Relaxed structures: Fm-3m CaF2(110) on P21/c LaTaO4(100)

2 cells of CaF2(110) on 1 of LaTaO4(100), with [001] along [010]; the film is strained by +2.5% and +1.6% in the plane and −1.8% along its normal. The learned potential PET-MAD placed the film on the substrate, for up to three pairs of terminations. DFT then relaxed up to 6 Å on each side of the interface, with the rest of the substrate held and the rest of the film rigid, and the same atoms of each slab alone.

The strained slab of Fm-3m CaF2(110) alone (20 Ca and 40 F atoms), relaxed in r2SCAN+rVV10:
60
Lattice="5.5612 0 0 0 7.7989 0 0 0 30.24" pbc="T T F"
F 2.875 1.028 6.645
F 5.47 1.028 6.645
F 2.875 4.927 6.645
F 5.47 4.928 6.645
Ca 4.173 2.978 6.811
Ca 4.173 6.877 6.811
Ca 1.392 1.028 8.445
Ca 1.392 4.928 8.445
F 0.022 2.978 8.552
F 2.762 2.978 8.552
F 0.022 6.878 8.552
F 2.762 6.877 8.552
F 2.793 1.029 10.403
F 5.551 1.029 10.404
Ca 4.173 2.979 10.44
F 2.793 4.928 10.403
F 5.551 4.928 10.404
Ca 4.173 6.878 10.44
Ca 1.392 1.03 12.294
F 0.014 2.979 12.294
F 2.769 2.98 12.294
Ca 1.392 4.929 12.294
F 0.014 6.878 12.294
F 2.769 6.879 12.294
F 2.794 1.029 14.178
F 5.55 1.03 14.178
Ca 4.173 2.98 14.178
F 2.794 4.929 14.178
F 5.55 4.929 14.178
Ca 4.173 6.879 14.178
Ca 1.392 1.03 16.062
F 0.014 2.979 16.062
F 2.769 2.98 16.061
Ca 1.392 4.929 16.062
F 0.014 6.878 16.062
F 2.769 6.879 16.061
F 2.794 1.029 17.946
F 5.55 1.03 17.945
Ca 4.173 2.98 17.946
F 2.794 4.929 17.946
F 5.55 4.929 17.945
Ca 4.173 6.879 17.946
Ca 1.392 1.03 19.799
F 0.014 2.978 19.84
F 2.773 2.978 19.84
Ca 1.392 4.93 19.799
F 0.014 6.877 19.84
F 2.773 6.877 19.84
F 2.801 1.027 21.688
F 5.538 1.027 21.689
F 2.801 4.927 21.688
F 5.538 4.927 21.689
Ca 4.172 2.977 21.8
Ca 4.172 6.876 21.8
Ca 1.391 1.026 23.423
Ca 1.391 4.925 23.423
F 0.099 2.975 23.613
F 2.684 2.977 23.609
F 0.099 6.875 23.613
F 2.684 6.876 23.609
